Relaxed structures: Cs2NbSBr5

One point defect at a time was put into Cs2NbSBr5: Br-on-S antisite; Br vacancy (site 1 of 2); Cs vacancy. The perfect cell has 36 atoms. Its lattice was held, and the atoms relaxed.

Cs2NbSBr5 (I4mm), relaxed in r2SCAN+D3(BJ)-ATM:
{"group": "I4mm", "cell": {"a": 7.487, "c": 10.931}, "sites": [["Br", "2a", 0, 0, 0.4817], ["Br", "8c", 0.2423, 0.2423, 0.2507], ["Cs", "4b", 0, 0.5, 0.4994], ["Nb", "2a", 0, 0, 0.2251], ["S", "2a", 0, 0, 0.0252]]}

A neutral Br-on-S antisite in Cs2NbSBr5 (I4mm), 36-atom cell, spin-polarized, relaxed in r2SCAN:
{"group": "I4mm", "cell": {"a": 10.701, "c": 22.133}, "sites": [["Br", "2a", 0, 0, 0.261], ["Br", "2a", 0, 0, 0.7563], ["Br", "2a", 0, 0, 0.9885], ["Br", "4b", 0, 0.5, 0.0114], ["Br", "8d", 0, 0.2395, 0.3761], ["Br", "8d", 0, 0.2425, 0.8723], ["Br", "8d", 0, 0.2597, 0.6261], ["Br", "8d", 0, 0.2601, 0.1255], ["Cs", "8c", 0.2443, 0.2443, 0.2516], ["Cs", "8c", 0.2496, 0.2496, 0.9994], ["Nb", "2a", 0, 0, 0.3896], ["Nb", "2a", 0, 0, 0.8717], ["Nb", "4b", 0, 0.5, 0.1383], ["S", "2a", 0, 0, 0.4882], ["S", "4b", 0, 0.5, 0.237]]}

A neutral Br-on-S antisite in Cs2NbSBr5 (I4mm), 36-atom cell, spin-polarized, relaxed in PBEsol:
{"group": "I4mm", "cell": {"a": 10.475, "c": 21.753}, "sites": [["Br", "2a", 0, 0, 0.2604], ["Br", "2a", 0, 0, 0.7549], ["Br", "2a", 0, 0, 0.99], ["Br", "4b", 0, 0.5, 0.0108], ["Br", "8d", 0, 0.2432, 0.3755], ["Br", "8d", 0, 0.2435, 0.8725], ["Br", "8d", 0, 0.2563, 0.626], ["Br", "8d", 0, 0.2567, 0.1253], ["Cs", "8c", 0.244, 0.244, 0.2499], ["Cs", "8c", 0.2488, 0.2488, 0.5008], ["Nb", "2a", 0, 0, 0.3891], ["Nb", "2a", 0, 0, 0.8718], ["Nb", "4b", 0, 0.5, 0.1385], ["S", "2a", 0, 0, 0.4897], ["S", "4b", 0, 0.5, 0.2392]]}

A neutral Br-on-S antisite in Cs2NbSBr5 (I4mm), 36-atom cell, spin-polarized, relaxed in r2SCAN+D3(BJ)-ATM:
{"group": "I4mm", "cell": {"a": 10.588, "c": 21.863}, "sites": [["Br", "2a", 0, 0, 0.2597], ["Br", "2a", 0, 0, 0.7553], ["Br", "2a", 0, 0, 0.9901], ["Br", "4b", 0, 0.5, 0.0102], ["Br", "8d", 0, 0.2417, 0.3759], ["Br", "8d", 0, 0.2448, 0.8725], ["Br", "8d", 0, 0.2574, 0.6259], ["Br", "8d", 0, 0.258, 0.1254], ["Cs", "8c", 0.2449, 0.2449, 0.2516], ["Cs", "8c", 0.2498, 0.2498, 0.9994], ["Nb", "2a", 0, 0, 0.3895], ["Nb", "2a", 0, 0, 0.8721], ["Nb", "4b", 0, 0.5, 0.1384], ["S", "2a", 0, 0, 0.4894], ["S", "4b", 0, 0.5, 0.2383]]}

A neutral Br vacancy (site 1 of 2) in Cs2NbSBr5 (I4mm), 36-atom cell, spin-polarized, relaxed in r2SCAN:
{"group": "I4mm", "cell": {"a": 10.701, "c": 22.133}, "sites": [["Br", "2a", 0, 0, 0.2606], ["Br", "4b", 0, 0.5, 0.0116], ["Br", "8d", 0, 0.233, 0.8651], ["Br", "8d", 0, 0.2401, 0.376], ["Br", "8d", 0, 0.2586, 0.6273], ["Br", "8d", 0, 0.2602, 0.125], ["Cs", "8c", 0.2398, 0.2398, 0.25], ["Cs", "8c", 0.2498, 0.2498, 0.9992], ["Nb", "2a", 0, 0, 0.3899], ["Nb", "2a", 0, 0, 0.895], ["Nb", "4b", 0, 0.5, 0.1387], ["S", "2a", 0, 0, 0.4886], ["S", "2a", 0, 0, 0.9931], ["S", "4b", 0, 0.5, 0.2374]]}

A neutral Br vacancy (site 1 of 2) in Cs2NbSBr5 (I4mm), 36-atom cell, spin-polarized, relaxed in PBEsol:
{"group": "I4mm", "cell": {"a": 10.475, "c": 21.753}, "sites": [["Br", "2a", 0, 0, 0.2597], ["Br", "4b", 0, 0.5, 0.0107], ["Br", "8d", 0, 0.2346, 0.8662], ["Br", "8d", 0, 0.2436, 0.3752], ["Br", "8d", 0, 0.2549, 0.6272], ["Br", "8d", 0, 0.2565, 0.1242], ["Cs", "8c", 0.2393, 0.2393, 0.2482], ["Cs", "8c", 0.247, 0.247, 0.5008], ["Nb", "2a", 0, 0, 0.3892], ["Nb", "2a", 0, 0, 0.8954], ["Nb", "4b", 0, 0.5, 0.1385], ["S", "2a", 0, 0, 0.4898], ["S", "2a", 0, 0, 0.9948], ["S", "4b", 0, 0.5, 0.2393]]}

A neutral Br vacancy (site 1 of 2) in Cs2NbSBr5 (I4mm), 36-atom cell, spin-polarized, relaxed in r2SCAN+D3(BJ)-ATM:
{"group": "I4mm", "cell": {"a": 10.588, "c": 21.863}, "sites": [["Br", "2a", 0, 0, 0.2592], ["Br", "4b", 0, 0.5, 0.0102], ["Br", "8d", 0, 0.2352, 0.8657], ["Br", "8d", 0, 0.2424, 0.3757], ["Br", "8d", 0, 0.2561, 0.6272], ["Br", "8d", 0, 0.258, 0.1247], ["Cs", "8c", 0.241, 0.241, 0.2498], ["Cs", "8c", 0.2499, 0.2499, 0.4992], ["Nb", "2a", 0, 0, 0.3896], ["Nb", "2a", 0, 0, 0.8958], ["Nb", "4b", 0, 0.5, 0.1387], ["S", "2a", 0, 0, 0.4895], ["S", "2a", 0, 0, 0.995], ["S", "4b", 0, 0.5, 0.2386]]}

A neutral Cs vacancy in Cs2NbSBr5 (I4mm), 36-atom cell, relaxed in r2SCAN:
{"group": "Fmm2", "cell": {"a": 15.133, "b": 15.133, "c": 22.133}, "sites": [["Br", "8c", 0, 0.2499, 0.7584], ["Br", "8d", 0.2455, 0, 0.0107], ["Br", "16e", 0.1188, 0.1306, 0.8739], ["Br", "16e", 0.1202, 0.1309, 0.3742], ["Br", "16e", 0.1293, 0.1193, 0.1255], ["Br", "16e", 0.1318, 0.1195, 0.624], ["Cs", "4a", 0, 0, 0.2516], ["Cs", "4a", 0, 0, 0.7491], ["Cs", "4a", 0, 0, 0.9996], ["Cs", "8b", 0.25, 0.25, 0], ["Cs", "8b", 0.25, 0.25, 0.2502], ["Nb", "8c", 0, 0.2471, 0.3889], ["Nb", "8d", 0.2486, 0, 0.6384], ["S", "8c", 0, 0.2494, 0.987], ["S", "8d", 0.2495, 0, 0.2373]]}

A neutral Cs vacancy in Cs2NbSBr5 (I4mm), 36-atom cell, relaxed in PBEsol:
{"group": "Fmm2", "cell": {"a": 14.814, "b": 14.814, "c": 21.753}, "sites": [["Br", "8c", 0, 0.25, 0.7583], ["Br", "8d", 0.2457, 0, 0.0104], ["Br", "16e", 0.1204, 0.129, 0.8736], ["Br", "16e", 0.1219, 0.1292, 0.3741], ["Br", "16e", 0.1279, 0.1208, 0.1252], ["Br", "16e", 0.1298, 0.1212, 0.6238], ["Cs", "4a", 0, 0, 0.2511], ["Cs", "4a", 0, 0, 0.7491], ["Cs", "4a", 0, 0, 0.9993], ["Cs", "8b", 0.25, 0.25, 0.25], ["Cs", "8b", 0.25, 0.25, 0.4999], ["Nb", "8c", 0, 0.247, 0.3886], ["Nb", "8d", 0.2484, 0, 0.6382], ["S", "8c", 0, 0.2486, 0.9887], ["S", "8d", 0.2493, 0, 0.2391]]}

A neutral Cs vacancy in Cs2NbSBr5 (I4mm), 36-atom cell, relaxed in r2SCAN+D3(BJ)-ATM:
{"group": "Fmm2", "cell": {"a": 14.974, "b": 14.974, "c": 21.863}, "sites": [["Br", "8c", 0, 0.2495, 0.2576], ["Br", "8d", 0.2471, 0, 0.009], ["Br", "16e", 0.1198, 0.1303, 0.8743], ["Br", "16e", 0.1213, 0.1288, 0.3746], ["Br", "16e", 0.1291, 0.1203, 0.1249], ["Br", "16e", 0.1295, 0.1206, 0.6235], ["Cs", "4a", 0, 0, 0.251], ["Cs", "4a", 0, 0, 0.7497], ["Cs", "4a", 0, 0, 0.9996], ["Cs", "8b", 0.25, 0.25, 0.0001], ["Cs", "8b", 0.25, 0.25, 0.2502], ["Nb", "8c", 0, 0.246, 0.3895], ["Nb", "8d", 0.2475, 0, 0.638], ["S", "8c", 0, 0.2495, 0.4889], ["S", "8d", 0.2498, 0, 0.7382]]}
